Relaxed surfaces of Sm3GaC (Pnma)

Miller indices refer to the conventional cell with roughly a = 7.1 Å, b = 9.9 Å, c = 7.0 Å. A slab's termination, or an adsorbate's site, needn't be the most stable one. Unless it was free, the lattice is the bulk crystal's, which may come from another functional.

A (011) slab (8 C, 8 Ga and 24 Sm atoms), relaxed in r2SCAN with the first 16 atoms held:
40
Lattice="7.125 0 0 0 12.1106 0 0 0 25.8053" pbc="T T F"
Ga 3.278 4.27 10.896
Ga 0.285 10.325 10.896
Sm 5.617 0.685 11.01
Sm 5.071 6.74 11.01
Sm 0.172 3.897 11.436
Sm 3.39 9.952 11.436
C 3.562 0.195 12.414
C 0 6.25 12.414
Sm 3.735 2.548 13.391
Sm 6.953 8.603 13.391
Sm 2.054 5.759 13.817
Sm 1.508 11.815 13.817
Ga 6.84 2.174 13.932
Ga 3.847 8.23 13.932
Sm 5.617 5.435 14.288
Sm 5.071 11.49 14.288
Sm 6.888 0.434 7.775
Sm 3.8 6.489 7.775
Sm 1.354 3.626 8.152
Sm 2.208 9.681 8.152
Ga 6.722 6.028 8.445
Ga 3.965 12.083 8.445
Sm 5.06 3.192 8.617
Sm 5.627 9.247 8.617
C 7.113 2.176 9.495
C 3.574 8.231 9.495
Sm 2.074 1.032 10.567
Sm 1.488 7.087 10.567
C 3.561 3.878 15.425
C 0.002 9.933 15.425
C 6.857 1.078 15.552
C 3.83 7.133 15.552
Sm 1.471 2.893 16.187
Sm 2.092 8.948 16.187
Sm 5.021 2.315 16.61
Ga 0.39 5.942 16.608
Sm 5.667 8.371 16.61
Ga 3.172 11.998 16.608
Sm 3.466 5.58 17.127
Sm 0.097 11.636 17.127

A (010) slab (8 C, 8 Ga and 24 Sm atoms), relaxed in r2SCAN with the first 20 atoms held:
40
Lattice="6.8787 0 0 0 7.125 0 0 0 33.2965" pbc="T T F"
Sm 1.434 1.508 12.714
Sm 2.006 5.071 12.714
C 3.439 0 13.107
C 0 3.562 13.107
Sm 4.873 2.054 13.501
Sm 5.445 5.617 13.501
Ga 6.754 0.285 15.599
Sm 0.532 3.39 15.599
Ga 3.564 3.847 15.599
Sm 2.907 6.953 15.599
Sm 4.873 2.054 17.697
Sm 5.445 5.617 17.697
C 3.439 0 18.091
C 0 3.562 18.091
Sm 1.434 1.508 18.484
Sm 2.006 5.071 18.484
Sm 3.971 0.172 20.583
Ga 3.314 3.278 20.583
Sm 6.347 3.735 20.583
Ga 0.125 6.84 20.583
Sm 4.852 2.13 7.749
Sm 5.466 5.693 7.749
C 3.532 0.014 8.225
C 6.786 3.576 8.225
Sm 1.454 1.57 8.38
Sm 1.985 5.133 8.38
Ga 3.28 3.289 10.519
Ga 0.16 6.851 10.519
Sm 3.939 0.155 10.599
Sm 6.379 3.718 10.599
Sm 1.512 1.587 22.757
Sm 1.928 5.149 22.757
C 3.407 0.001 23.165
C 0.032 3.563 23.165
Sm 4.978 1.956 23.364
Sm 5.34 5.518 23.364
Ga 0.04 0.145 25.125
Ga 3.4 3.708 25.125
Sm 0.303 3.528 25.479
Sm 3.136 7.091 25.479

A (100) slab (8 C, 8 Ga and 24 Sm atoms), relaxed in r2SCAN:
40
Lattice="6.8787 0 0 0 9.9674 0 0 0 29.1635" pbc="T T F"
Sm 4.734 5.067 8.047
Sm 4.734 9.884 8.047
Sm 0.41 7.476 9.068
C 6.684 5.057 9.226
C 6.684 9.894 9.226
Sm 6.794 2.492 9.333
Ga 3.768 2.492 9.53
Ga 3.649 7.476 9.606
Sm 2.041 0.258 10.697
Sm 2.041 4.726 10.697
Sm 5.457 5.292 11.361
Sm 5.457 9.659 11.361
Ga 0.173 2.492 12.451
Sm 2.926 7.476 12.669
C 3.366 4.985 12.794
C 3.366 9.966 12.794
Sm 3.877 2.492 12.908
Ga 6.746 7.476 13.116
Sm 1.382 0.375 14.273
Sm 1.382 4.609 14.273
Sm 4.821 5.358 14.891
Sm 4.821 9.593 14.891
Ga 3.307 2.492 16.048
Sm 0.438 7.476 16.255
C 6.805 0.002 16.37
C 6.805 4.982 16.37
Sm 6.365 2.492 16.495
Ga 3.613 7.476 16.712
Sm 2.018 0.308 17.802
Sm 2.018 4.675 17.802
Sm 5.48 5.241 18.466
Sm 5.48 9.71 18.466
Ga 0.21 2.492 19.557
Ga 0.329 7.476 19.633
Sm 3.355 7.476 19.83
C 3.245 0.073 19.937
C 3.245 4.911 19.937
Sm 3.849 2.492 20.095
Sm 1.295 0.084 21.117
Sm 1.295 4.9 21.117

A (101) slab (12 C, 12 Ga and 36 Sm atoms), relaxed in r2SCAN with the first 20 atoms held:
60
Lattice="9.9037 0 0 0 9.9674 0 0 0 28.622" pbc="T T F"
Sm 8.109 2.492 12.679
Sm 0.437 5.377 12.785
Sm 0.437 9.574 12.785
Sm 3.404 7.476 12.918
C 2.911 0 13.181
C 7.863 0 13.181
C 2.911 4.984 13.181
C 7.863 4.984 13.181
Sm 2.418 2.492 13.444
Sm 5.385 0.394 13.576
Sm 5.385 4.59 13.576
Sm 7.617 7.476 13.683
Ga 0.404 7.476 15.367
Ga 5.182 7.476 15.547
Sm 8.345 0.394 15.639
Sm 8.345 4.59 15.639
Sm 2.603 5.377 15.671
Sm 2.603 9.574 15.671
Ga 5.766 2.492 15.763
Ga 0.64 2.492 15.943
Sm 5.234 5.281 7.725
Sm 5.234 9.67 7.725
Sm 2.989 2.492 7.919
Sm 7.933 7.476 8.105
C 2.839 0.036 8.313
C 2.839 4.948 8.313
C 7.672 0.011 8.367
Sm 7.309 2.492 8.429
C 7.672 4.972 8.367
Sm 2.618 7.476 8.509
Sm 0.275 0.242 8.602
Sm 0.275 4.741 8.602
Ga 5.199 7.476 10.286
Ga 0.178 7.476 10.413
Sm 3.242 0.319 10.681
Ga 0.645 2.492 10.688
Sm 3.242 4.664 10.681
Sm 7.316 5.316 10.732
Sm 7.316 9.635 10.732
Ga 5.434 2.492 10.917
Sm 3.242 2.492 17.759
Sm 5.549 5.176 17.779
Sm 5.549 9.775 17.779
Sm 8.238 7.476 17.876
C 3.08 0.025 18.227
C 3.08 4.958 18.227
C 8.003 5.004 18.206
C 8.003 9.947 18.206
Sm 7.849 2.492 18.344
Sm 0.598 0.162 18.449
Sm 0.598 4.822 18.449
Sm 3.01 7.476 18.486
Ga 5.431 2.492 20.041
Ga 5.647 7.476 19.976
Ga 0.443 7.476 20.155
Ga 0.631 2.492 20.281
Sm 3.337 0.274 20.52
Sm 3.337 4.71 20.52
Sm 7.773 5.182 20.51
Sm 7.773 9.769 20.51
